Relaxed structures from a DFT study of an adlayer of Cp on N-terminated ε-TaN(10-11)

They can include metastable forms and reference structures, such as a clean host or a free molecule. Learned potentials proposed many of the starting structures, and made any amorphous part.

A slab (C15H15N84Ta84), relaxed in rev-vdW-DF2 with the first 98 atoms held:
198
Lattice="14.9646 0 0 -5.2147 13.088 0 0 0 27.5" pbc="T T F"
N 11.251 1.442 6
N 1.955 3.312 6
N 7.623 5.182 6
N -1.673 7.051 6
N 3.996 8.921 6
N 9.664 10.791 6
N 0.368 12.661 6
Ta 7.607 0.112 6.553
Ta 13.276 1.981 6.553
Ta 3.98 3.851 6.553
Ta 9.648 5.721 6.553
Ta 0.352 7.59 6.553
Ta 6.02 9.46 6.553
Ta -3.276 11.33 6.553
N 3.023 0.073 6.961
Ta 1.599 1.541 6.961
N 8.692 1.943 6.961
Ta 7.267 3.411 6.961
N -0.604 3.812 6.961
Ta -2.029 5.281 6.961
N 5.064 5.682 6.961
Ta 3.64 7.15 6.961
N 10.732 7.552 6.961
Ta 9.308 9.02 6.961
N 1.436 9.422 6.961
Ta 0.012 10.89 6.961
N 7.105 11.291 6.961
Ta 5.68 12.76 6.961
Ta 4.886 1.101 7.369
Ta 10.555 2.971 7.369
Ta 1.259 4.841 7.369
Ta 6.927 6.711 7.369
Ta -2.369 8.58 7.369
Ta 3.3 10.45 7.369
Ta 8.968 12.32 7.369
N -0.182 1.239 7.922
N 5.487 3.109 7.922
N 11.155 4.979 7.922
N 1.859 6.848 7.922
N 7.527 8.718 7.922
N -1.769 10.588 7.922
N 3.9 12.457 7.922
N 6.716 0.673 8.447
N 12.385 2.542 8.447
N 3.089 4.412 8.447
N 8.757 6.282 8.447
N -0.539 8.151 8.447
N 5.129 10.021 8.447
N -4.167 11.891 8.447
Ta 8.741 1.212 9
Ta -0.555 3.081 9
Ta 5.113 4.951 9
Ta 10.782 6.821 9
Ta 1.486 8.69 9
Ta 7.154 10.56 9
Ta -2.142 12.43 9
Ta 12.029 0.772 9.408
N 4.157 1.173 9.408
Ta 2.733 2.641 9.408
N 9.826 3.043 9.408
Ta 8.401 4.511 9.408
N 0.529 4.912 9.408
Ta -0.895 6.381 9.408
N 6.198 6.782 9.408
Ta 4.773 8.251 9.408
N -3.098 8.652 9.408
Ta 10.442 10.12 9.408
N 2.57 10.521 9.408
Ta 1.146 11.99 9.408
N 8.239 12.391 9.408
Ta 0.352 0.332 9.816
Ta 6.02 2.201 9.816
Ta 11.689 4.071 9.816
Ta 2.393 5.941 9.816
Ta 8.061 7.811 9.816
Ta -1.235 9.68 9.816
Ta 4.433 11.55 9.816
N 10.248 0.469 10.369
N 0.952 2.339 10.369
N 6.62 4.209 10.369
N 12.289 6.078 10.369
N 2.993 7.948 10.369
N 8.661 9.818 10.369
N -0.635 11.688 10.369
N 7.85 1.772 10.894
N -1.446 3.642 10.894
N 4.223 5.512 10.894
N 9.891 7.382 10.894
N 0.595 9.251 10.894
N 6.263 11.121 10.894
N -3.033 12.991 10.894
Ta 4.206 0.442 11.447
Ta 9.875 2.312 11.447
Ta 0.579 4.181 11.447
Ta 6.247 6.051 11.447
Ta -3.049 7.921 11.447
Ta 2.619 9.79 11.447
Ta 8.288 11.66 11.447
Ta 13.178 1.87 11.846
Ta 3.857 3.735 11.843
Ta 9.552 5.601 11.826
Ta 0.266 7.478 11.834
Ta 5.911 9.349 11.85
Ta -3.398 11.211 11.844
Ta 2.309 13.085 11.841
N 14.599 0.403 11.857
N 5.277 2.266 11.87
N 10.97 4.132 11.855
N 1.684 6.008 11.856
N 7.327 7.877 11.868
N -1.973 9.746 11.868
N 3.718 11.61 11.855
Ta 5.578 12.649 12.25
Ta 1.483 1.438 12.274
Ta 7.14 3.296 12.266
Ta 12.837 5.168 12.263
Ta 3.542 7.049 12.27
Ta 9.187 8.908 12.283
Ta -0.106 10.781 12.271
N 11.392 1.575 12.788
N 2.068 3.436 12.779
N 7.777 5.322 12.789
N -1.508 7.2 12.805
N 4.119 9.057 12.794
N 9.777 10.915 12.783
N 0.53 12.812 12.808
N 8.973 2.861 13.331
N -0.314 4.72 13.344
N 1.725 10.352 13.337
N 7.393 12.2 13.307
N 3.309 0.956 13.391
N 5.364 6.572 13.388
N 11.027 8.431 13.397
Ta 5.382 1.574 13.948
Ta 11.036 3.456 13.929
Ta 1.765 5.315 13.924
Ta 7.424 7.183 13.934
Ta -1.865 9.05 13.946
Ta 3.812 10.935 13.926
Ta 9.476 12.8 13.927
Ta 8.637 1.033 14.223
Ta 1.373 8.52 14.218
Ta 6.974 10.413 14.236
N 0.736 1.555 14.293
Ta -0.757 2.906 14.263
N 6.409 3.398 14.304
Ta 4.942 4.782 14.322
N 12.136 5.229 14.309
Ta 10.666 6.602 14.308
N 2.825 7.132 14.284
N 8.442 9.038 14.289
N -0.827 10.877 14.304
Ta -2.308 12.244 14.308
N 4.886 12.738 14.31
Ta 11.956 0.725 14.588
Ta 8.287 4.473 14.613
Ta -0.976 6.346 14.614
Ta 1.068 11.97 14.618
Ta 2.638 2.552 14.675
Ta 4.701 8.169 14.673
Ta 10.356 10.033 14.684
N 6.929 0.739 15.082
N 3.115 4.407 15.118
N 8.869 6.291 15.072
N -0.319 8.213 15.083
N 5.26 10.06 15.124
N -4.131 11.885 15.119
N 12.466 2.551 15.163
C -2.685 7.634 16.047
C 4.546 0.185 16.059
C 6.486 5.806 16.107
C 4.427 1.698 16.177
C 6.438 7.323 16.182
C -2.811 9.15 16.163
H 5.303 2.253 16.529
H -1.765 7.183 16.523
H 7.333 7.875 16.483
H -1.936 9.7 16.526
H 0.236 12.807 16.544
H 7.37 5.289 16.565
C 5.183 5.365 16.596
C 11.02 7.105 16.587
C -1.951 12.753 16.552
C 3.12 1.96 16.85
C 10.846 9.408 16.845
H 4.976 4.347 16.931
H 10.867 6.056 16.85
C 5.16 7.667 16.864
H -2.096 11.721 16.877
C 2.461 0.729 17.01
C 4.429 6.479 17.028
C 10.225 8.159 17.059
H 1.46 0.608 17.426
H 2.883 2.859 17.421
H 3.421 6.417 17.439
H 4.971 8.6 17.394
H 9.253 8.03 17.537
H 10.644 10.292 17.451

A slab (C20H20N84Ta84), relaxed in rev-vdW-DF2 with the first 98 atoms held:
208
Lattice="14.9646 0 0 -5.2147 13.088 0 0 0 27.5" pbc="T T F"
N 11.251 1.442 6
N 1.955 3.312 6
N 7.623 5.182 6
N -1.673 7.051 6
N 3.996 8.921 6
N 9.664 10.791 6
N 0.368 12.661 6
Ta 7.607 0.112 6.553
Ta 13.276 1.981 6.553
Ta 3.98 3.851 6.553
Ta 9.648 5.721 6.553
Ta 0.352 7.59 6.553
Ta 6.02 9.46 6.553
Ta -3.276 11.33 6.553
N 3.023 0.073 6.961
Ta 1.599 1.541 6.961
N 8.692 1.943 6.961
Ta 7.267 3.411 6.961
N -0.604 3.812 6.961
Ta -2.029 5.281 6.961
N 5.064 5.682 6.961
Ta 3.64 7.15 6.961
N 10.732 7.552 6.961
Ta 9.308 9.02 6.961
N 1.436 9.422 6.961
Ta 0.012 10.89 6.961
N 7.105 11.291 6.961
Ta 5.68 12.76 6.961
Ta 4.886 1.101 7.369
Ta 10.555 2.971 7.369
Ta 1.259 4.841 7.369
Ta 6.927 6.711 7.369
Ta -2.369 8.58 7.369
Ta 3.3 10.45 7.369
Ta 8.968 12.32 7.369
N -0.182 1.239 7.922
N 5.487 3.109 7.922
N 11.155 4.979 7.922
N 1.859 6.848 7.922
N 7.527 8.718 7.922
N -1.769 10.588 7.922
N 3.9 12.457 7.922
N 6.716 0.673 8.447
N 12.385 2.542 8.447
N 3.089 4.412 8.447
N 8.757 6.282 8.447
N -0.539 8.151 8.447
N 5.129 10.021 8.447
N -4.167 11.891 8.447
Ta 8.741 1.212 9
Ta -0.555 3.081 9
Ta 5.113 4.951 9
Ta 10.782 6.821 9
Ta 1.486 8.69 9
Ta 7.154 10.56 9
Ta -2.142 12.43 9
Ta 12.029 0.772 9.408
N 4.157 1.173 9.408
Ta 2.733 2.641 9.408
N 9.826 3.043 9.408
Ta 8.401 4.511 9.408
N 0.529 4.912 9.408
Ta -0.895 6.381 9.408
N 6.198 6.782 9.408
Ta 4.773 8.251 9.408
N -3.098 8.652 9.408
Ta 10.442 10.12 9.408
N 2.57 10.521 9.408
Ta 1.146 11.99 9.408
N 8.239 12.391 9.408
Ta 0.352 0.332 9.816
Ta 6.02 2.201 9.816
Ta 11.689 4.071 9.816
Ta 2.393 5.941 9.816
Ta 8.061 7.811 9.816
Ta -1.235 9.68 9.816
Ta 4.433 11.55 9.816
N 10.248 0.469 10.369
N 0.952 2.339 10.369
N 6.62 4.209 10.369
N 12.289 6.078 10.369
N 2.993 7.948 10.369
N 8.661 9.818 10.369
N -0.635 11.688 10.369
N 7.85 1.772 10.894
N -1.446 3.642 10.894
N 4.223 5.512 10.894
N 9.891 7.382 10.894
N 0.595 9.251 10.894
N 6.263 11.121 10.894
N -3.033 12.991 10.894
Ta 4.206 0.442 11.447
Ta 9.875 2.312 11.447
Ta 0.579 4.181 11.447
Ta 6.247 6.051 11.447
Ta -3.049 7.921 11.447
Ta 2.619 9.79 11.447
Ta 8.288 11.66 11.447
Ta 7.495 0 11.849
N 5.298 2.267 11.846
Ta 3.875 3.732 11.832
Ta 9.56 5.608 11.833
N 1.662 6.007 11.84
Ta 0.237 7.476 11.842
Ta 5.903 9.343 11.843
Ta -3.366 11.21 11.83
N 3.704 11.622 11.845
N 14.578 0.385 11.866
Ta 13.167 1.866 11.851
N 10.981 4.141 11.861
N 7.323 7.876 11.873
N -1.941 9.746 11.854
Ta 1.468 1.417 12.261
Ta 7.158 3.311 12.256
Ta 12.845 5.186 12.268
Ta 3.525 7.033 12.277
Ta 9.187 8.911 12.27
Ta -0.073 10.798 12.27
Ta 5.565 12.657 12.278
N 11.371 1.571 12.793
N 2.092 3.433 12.776
N 7.786 5.335 12.802
N -1.534 7.168 12.834
N 4.111 9.044 12.778
N 9.825 10.938 12.806
N 0.513 12.781 12.837
N 3.307 0.972 13.298
N 8.972 2.864 13.324
N 11.017 8.481 13.327
N -0.295 4.724 13.413
N 5.353 6.542 13.403
N 1.749 10.333 13.417
N 7.392 12.18 13.399
Ta 5.378 1.582 13.911
Ta 11.046 3.449 13.921
Ta 1.79 5.307 13.893
Ta 7.426 7.173 13.948
Ta -1.871 9.06 13.913
Ta 3.84 10.908 13.894
Ta 9.472 12.785 13.948
Ta 8.564 1.055 14.229
Ta -0.731 2.893 14.208
N 12.08 5.251 14.237
Ta 10.665 6.654 14.21
Ta 1.299 8.492 14.195
N -0.832 10.867 14.233
Ta -2.255 12.256 14.208
N 0.755 1.53 14.313
N 6.44 3.394 14.297
N 2.784 7.136 14.3
N 8.466 9.006 14.307
Ta 6.996 10.382 14.319
N 4.823 12.765 14.301
Ta 4.949 4.728 14.351
Ta 2.649 2.578 14.576
Ta 8.318 4.474 14.612
Ta 10.361 10.094 14.621
Ta 11.946 0.694 14.672
Ta 4.69 8.154 14.665
Ta -1.018 6.279 14.84
Ta 1.025 11.9 14.845
N 6.834 0.774 15.083
N 12.497 2.568 15.109
N 8.97 6.339 15.085
N -0.438 8.222 15.08
N 5.165 10.019 15.121
N -3.948 11.948 15.09
N 3.081 4.376 15.164
C 6.585 5.778 16.064
C 8.625 11.426 16.061
C 6.474 7.294 16.171
C 8.541 12.942 16.174
H 14.641 0.41 16.495
H 7.493 5.312 16.541
H 7.352 7.842 16.528
H 1.784 9.106 16.541
H 9.518 10.937 16.545
H -0.246 3.445 16.559
C -0.546 4.493 16.627
C 5.307 5.263 16.578
C 1.486 10.151 16.646
C 7.327 10.94 16.554
H 12.209 4.374 16.775
H 1.457 5.509 16.773
C 0.373 5.593 16.78
C 5.168 7.566 16.848
H -0.729 10.059 16.767
C 2.413 11.242 16.792
H 3.497 11.153 16.776
C 12.47 0.151 16.862
H 5.152 4.223 16.88
C -1.852 4.967 16.872
H 7.163 9.918 16.903
C 0.183 10.638 16.876
C 4.516 6.334 17.037
C 6.561 12.033 17.024
C -1.771 6.35 17.19
C -0.394 6.712 17.192
C 0.276 12.022 17.19
C 1.656 12.373 17.19
H 7.264 0.271 17.401
H 12.258 1.071 17.407
H -2.606 7 17.436
H -0.007 7.696 17.429
H 4.957 8.461 17.435
H -0.553 12.684 17.423
H 3.533 6.219 17.494
H 5.572 11.945 17.475

A slab (C20H20N84Ta84), relaxed in rev-vdW-DF2 with the first 98 atoms held:
208
Lattice="14.9646 0 0 -5.2147 13.088 0 0 0 27.5" pbc="T T F"
N 11.251 1.442 6
N 1.955 3.312 6
N 7.623 5.182 6
N -1.673 7.051 6
N 3.996 8.921 6
N 9.664 10.791 6
N 0.368 12.661 6
Ta 7.607 0.112 6.553
Ta 13.276 1.981 6.553
Ta 3.98 3.851 6.553
Ta 9.648 5.721 6.553
Ta 0.352 7.59 6.553
Ta 6.02 9.46 6.553
Ta -3.276 11.33 6.553
N 3.023 0.073 6.961
Ta 1.599 1.541 6.961
N 8.692 1.943 6.961
Ta 7.267 3.411 6.961
N -0.604 3.812 6.961
Ta -2.029 5.281 6.961
N 5.064 5.682 6.961
Ta 3.64 7.15 6.961
N 10.732 7.552 6.961
Ta 9.308 9.02 6.961
N 1.436 9.422 6.961
Ta 0.012 10.89 6.961
N 7.105 11.291 6.961
Ta 5.68 12.76 6.961
Ta 4.886 1.101 7.369
Ta 10.555 2.971 7.369
Ta 1.259 4.841 7.369
Ta 6.927 6.711 7.369
Ta -2.369 8.58 7.369
Ta 3.3 10.45 7.369
Ta 8.968 12.32 7.369
N -0.182 1.239 7.922
N 5.487 3.109 7.922
N 11.155 4.979 7.922
N 1.859 6.848 7.922
N 7.527 8.718 7.922
N -1.769 10.588 7.922
N 3.9 12.457 7.922
N 6.716 0.673 8.447
N 12.385 2.542 8.447
N 3.089 4.412 8.447
N 8.757 6.282 8.447
N -0.539 8.151 8.447
N 5.129 10.021 8.447
N -4.167 11.891 8.447
Ta 8.741 1.212 9
Ta -0.555 3.081 9
Ta 5.113 4.951 9
Ta 10.782 6.821 9
Ta 1.486 8.69 9
Ta 7.154 10.56 9
Ta -2.142 12.43 9
Ta 12.029 0.772 9.408
N 4.157 1.173 9.408
Ta 2.733 2.641 9.408
N 9.826 3.043 9.408
Ta 8.401 4.511 9.408
N 0.529 4.912 9.408
Ta -0.895 6.381 9.408
N 6.198 6.782 9.408
Ta 4.773 8.251 9.408
N -3.098 8.652 9.408
Ta 10.442 10.12 9.408
N 2.57 10.521 9.408
Ta 1.146 11.99 9.408
N 8.239 12.391 9.408
Ta 0.352 0.332 9.816
Ta 6.02 2.201 9.816
Ta 11.689 4.071 9.816
Ta 2.393 5.941 9.816
Ta 8.061 7.811 9.816
Ta -1.235 9.68 9.816
Ta 4.433 11.55 9.816
N 10.248 0.469 10.369
N 0.952 2.339 10.369
N 6.62 4.209 10.369
N 12.289 6.078 10.369
N 2.993 7.948 10.369
N 8.661 9.818 10.369
N -0.635 11.688 10.369
N 7.85 1.772 10.894
N -1.446 3.642 10.894
N 4.223 5.512 10.894
N 9.891 7.382 10.894
N 0.595 9.251 10.894
N 6.263 11.121 10.894
N -3.033 12.991 10.894
Ta 4.206 0.442 11.447
Ta 9.875 2.312 11.447
Ta 0.579 4.181 11.447
Ta 6.247 6.051 11.447
Ta -3.049 7.921 11.447
Ta 2.619 9.79 11.447
Ta 8.288 11.66 11.447
Ta 7.524 -0.001 11.832
Ta 13.165 1.87 11.846
Ta 3.864 3.733 11.841
Ta 9.559 5.607 11.834
N 1.66 6.011 11.844
Ta 0.239 7.479 11.848
Ta 5.897 9.343 11.843
N -1.952 9.737 11.847
Ta -3.371 11.207 11.823
N 14.585 0.394 11.865
N 5.284 2.267 11.869
N 10.982 4.142 11.861
N 7.317 7.875 11.87
N 3.726 11.616 11.857
Ta 1.48 1.421 12.281
Ta 7.15 3.301 12.269
Ta 12.85 5.188 12.27
Ta 3.519 7.044 12.276
Ta 9.178 8.905 12.264
Ta -0.09 10.786 12.253
Ta 5.58 12.654 12.267
N 11.371 1.574 12.788
N 2.071 3.436 12.772
N 7.784 5.332 12.807
N -1.53 7.169 12.836
N 4.109 9.042 12.784
N 9.818 10.929 12.787
N 0.536 12.814 12.801
N 8.979 2.868 13.328
N 11.012 8.475 13.325
N 1.727 10.347 13.323
N 3.321 0.945 13.388
N -0.293 4.725 13.418
N 5.35 6.565 13.396
N 7.405 12.182 13.388
Ta 5.391 1.569 13.946
Ta 11.051 3.454 13.92
Ta 1.803 5.293 13.89
Ta 7.425 7.176 13.946
Ta -1.873 9.054 13.916
Ta 3.804 10.92 13.928
Ta 9.466 12.785 13.932
Ta 8.63 1.039 14.219
Ta -0.74 2.896 14.208
N 12.086 5.252 14.237
Ta 10.669 6.652 14.208
Ta 1.306 8.535 14.228
N 0.744 1.54 14.284
N 6.432 3.395 14.307
Ta 4.962 4.769 14.318
N 2.773 7.153 14.301
N 8.448 9.002 14.301
Ta 6.983 10.387 14.319
N -0.783 10.847 14.291
Ta -2.262 12.204 14.298
N 4.865 12.738 14.283
Ta 8.326 4.483 14.618
Ta 10.328 10.08 14.611
Ta 1.066 11.955 14.608
Ta 11.954 0.688 14.667
Ta 2.659 2.546 14.666
Ta 4.67 8.161 14.681
Ta -1.022 6.283 14.843
N 6.937 0.734 15.081
N 12.49 2.57 15.114
N 3.13 4.404 15.12
N 8.972 6.341 15.086
N -0.421 8.243 15.087
N 5.159 10.011 15.119
N -4.056 11.896 15.07
C 4.575 0.149 16.045
C 6.583 5.796 16.058
C 8.53 11.407 16.101
C 4.434 1.665 16.158
C 6.488 7.311 16.176
C 8.473 12.925 16.181
H 14.58 0.387 16.495
H 5.298 2.221 16.536
H 7.482 5.314 16.54
H 7.378 7.857 16.508
H 0.287 12.795 16.517
H -0.283 3.458 16.555
C -0.565 4.51 16.629
C 5.293 5.296 16.556
H 9.417 10.898 16.562
C 7.23 10.955 16.595
C -1.889 12.694 16.593
H 1.459 5.492 16.747
C 3.112 1.91 16.827
H 12.189 4.433 16.795
C 0.376 5.594 16.767
H -2.037 11.638 16.834
C 12.403 0.17 16.859
H 5.141 4.272 16.902
C -1.859 5.01 16.881
C 5.202 7.593 16.872
H 7.03 9.935 16.925
C 4.521 6.381 17.035
C 6.469 12.062 17.029
C 2.515 0.645 17.055
C -1.749 6.393 17.194
C -0.366 6.73 17.179
H 12.203 1.097 17.394
H -2.568 7.061 17.443
H 0.041 7.711 17.393
H 4.975 8.508 17.419
H 5.461 11.994 17.44
H 1.543 0.501 17.528
H 2.919 2.776 17.463
H 3.534 6.284 17.49

A slab (C20H20N84Ta84), relaxed in rev-vdW-DF2 with the first 98 atoms held:
208
Lattice="14.9646 0 0 -5.2147 13.088 0 0 0 27.5" pbc="T T F"
N 11.251 1.442 6
N 1.955 3.312 6
N 7.623 5.182 6
N -1.673 7.051 6
N 3.996 8.921 6
N 9.664 10.791 6
N 0.368 12.661 6
Ta 7.607 0.112 6.553
Ta 13.276 1.981 6.553
Ta 3.98 3.851 6.553
Ta 9.648 5.721 6.553
Ta 0.352 7.59 6.553
Ta 6.02 9.46 6.553
Ta -3.276 11.33 6.553
N 3.023 0.073 6.961
Ta 1.599 1.541 6.961
N 8.692 1.943 6.961
Ta 7.267 3.411 6.961
N -0.604 3.812 6.961
Ta -2.029 5.281 6.961
N 5.064 5.682 6.961
Ta 3.64 7.15 6.961
N 10.732 7.552 6.961
Ta 9.308 9.02 6.961
N 1.436 9.422 6.961
Ta 0.012 10.89 6.961
N 7.105 11.291 6.961
Ta 5.68 12.76 6.961
Ta 4.886 1.101 7.369
Ta 10.555 2.971 7.369
Ta 1.259 4.841 7.369
Ta 6.927 6.711 7.369
Ta -2.369 8.58 7.369
Ta 3.3 10.45 7.369
Ta 8.968 12.32 7.369
N -0.182 1.239 7.922
N 5.487 3.109 7.922
N 11.155 4.979 7.922
N 1.859 6.848 7.922
N 7.527 8.718 7.922
N -1.769 10.588 7.922
N 3.9 12.457 7.922
N 6.716 0.673 8.447
N 12.385 2.542 8.447
N 3.089 4.412 8.447
N 8.757 6.282 8.447
N -0.539 8.151 8.447
N 5.129 10.021 8.447
N -4.167 11.891 8.447
Ta 8.741 1.212 9
Ta -0.555 3.081 9
Ta 5.113 4.951 9
Ta 10.782 6.821 9
Ta 1.486 8.69 9
Ta 7.154 10.56 9
Ta -2.142 12.43 9
Ta 12.029 0.772 9.408
N 4.157 1.173 9.408
Ta 2.733 2.641 9.408
N 9.826 3.043 9.408
Ta 8.401 4.511 9.408
N 0.529 4.912 9.408
Ta -0.895 6.381 9.408
N 6.198 6.782 9.408
Ta 4.773 8.251 9.408
N -3.098 8.652 9.408
Ta 10.442 10.12 9.408
N 2.57 10.521 9.408
Ta 1.146 11.99 9.408
N 8.239 12.391 9.408
Ta 0.352 0.332 9.816
Ta 6.02 2.201 9.816
Ta 11.689 4.071 9.816
Ta 2.393 5.941 9.816
Ta 8.061 7.811 9.816
Ta -1.235 9.68 9.816
Ta 4.433 11.55 9.816
N 10.248 0.469 10.369
N 0.952 2.339 10.369
N 6.62 4.209 10.369
N 12.289 6.078 10.369
N 2.993 7.948 10.369
N 8.661 9.818 10.369
N -0.635 11.688 10.369
N 7.85 1.772 10.894
N -1.446 3.642 10.894
N 4.223 5.512 10.894
N 9.891 7.382 10.894
N 0.595 9.251 10.894
N 6.263 11.121 10.894
N -3.033 12.991 10.894
Ta 4.206 0.442 11.447
Ta 9.875 2.312 11.447
Ta 0.579 4.181 11.447
Ta 6.247 6.051 11.447
Ta -3.049 7.921 11.447
Ta 2.619 9.79 11.447
Ta 8.288 11.66 11.447
Ta 7.496 -0.001 11.843
Ta 3.88 3.734 11.84
Ta 9.535 5.608 11.848
N 1.653 5.996 11.837
Ta 0.239 7.473 11.848
N 7.335 7.877 11.847
Ta 5.912 9.341 11.835
Ta -3.364 11.212 11.83
N 3.706 11.618 11.842
N 14.583 0.387 11.87
Ta 13.174 1.869 11.854
N 5.308 2.275 11.853
N 10.962 4.144 11.851
N -1.941 9.745 11.854
Ta 1.478 1.421 12.264
Ta 7.173 3.324 12.273
Ta 12.829 5.191 12.28
Ta 3.515 7.027 12.259
Ta 9.194 8.92 12.258
Ta -0.078 10.798 12.268
Ta 5.569 12.645 12.279
N 11.375 1.57 12.788
N 2.097 3.442 12.786
N 7.767 5.304 12.837
N -1.535 7.167 12.842
N 4.128 9.039 12.78
N 9.828 10.94 12.803
N 0.511 12.78 12.833
N 3.309 0.976 13.299
N 5.344 6.568 13.312
N 11.013 8.476 13.327
N 8.994 2.856 13.417
N -0.305 4.729 13.416
N 1.75 10.333 13.412
N 7.395 12.158 13.406
Ta 5.381 1.585 13.906
Ta 11.092 3.433 13.893
Ta 1.788 5.308 13.898
Ta 7.419 7.185 13.915
Ta -1.871 9.063 13.912
Ta 3.831 10.918 13.896
Ta 9.472 12.781 13.948
Ta 8.563 1.017 14.2
Ta -0.703 2.899 14.218
N 6.38 3.42 14.232
Ta 10.604 6.665 14.216
Ta 1.314 8.488 14.189
N -0.836 10.871 14.232
Ta -2.26 12.261 14.208
N 0.77 1.532 14.312
Ta 4.942 4.788 14.256
N 12.042 5.275 14.267
N 2.801 7.123 14.335
N 8.476 9.006 14.299
N 4.833 12.745 14.299
Ta 6.984 10.342 14.353
Ta 2.674 2.602 14.587
Ta 4.688 8.183 14.581
Ta 10.354 10.089 14.617
Ta 11.963 0.685 14.664
Ta 8.26 4.427 14.847
Ta -1.007 6.295 14.839
Ta 1.027 11.899 14.842
N 6.814 0.755 15.072
N 12.505 2.571 15.113
N 8.878 6.38 15.087
N -0.425 8.231 15.07
N -3.952 11.95 15.088
N 3.193 4.413 15.172
N 5.12 9.986 15.168
C 8.627 11.409 16.063
C 8.527 12.928 16.168
H 14.618 0.399 16.512
H 1.828 9.104 16.536
H 9.527 10.932 16.547
H 8.846 1.603 16.564
H -0.183 3.466 16.553
C -0.481 4.515 16.624
C 1.505 10.141 16.645
C 7.339 10.909 16.57
C 8.605 2.663 16.654
H 1.526 5.538 16.747
H -0.709 10.001 16.74
C 12.442 0.126 16.848
H 6.388 2.692 16.774
H 10.66 3.523 16.814
C 9.589 3.697 16.806
H 12.289 4.395 16.798
C 0.44 5.616 16.757
H 3.491 11.183 16.809
C 2.405 11.252 16.81
C 7.331 3.221 16.881
C -1.78 4.992 16.884
H 7.176 9.875 16.884
C 0.189 10.598 16.863
C 6.559 11.99 17.03
C 7.501 4.598 17.192
C 8.899 4.872 17.196
C -1.7 6.374 17.203
C -0.323 6.733 17.181
C 0.247 11.982 17.183
C 1.618 12.362 17.205
H 7.201 0.264 17.445
H 12.241 1.026 17.429
H 6.709 5.308 17.415
H 9.346 5.836 17.406
H 0.069 7.715 17.416
H -0.6 12.622 17.415
H -2.531 7.025 17.459
H 5.574 11.885 17.487
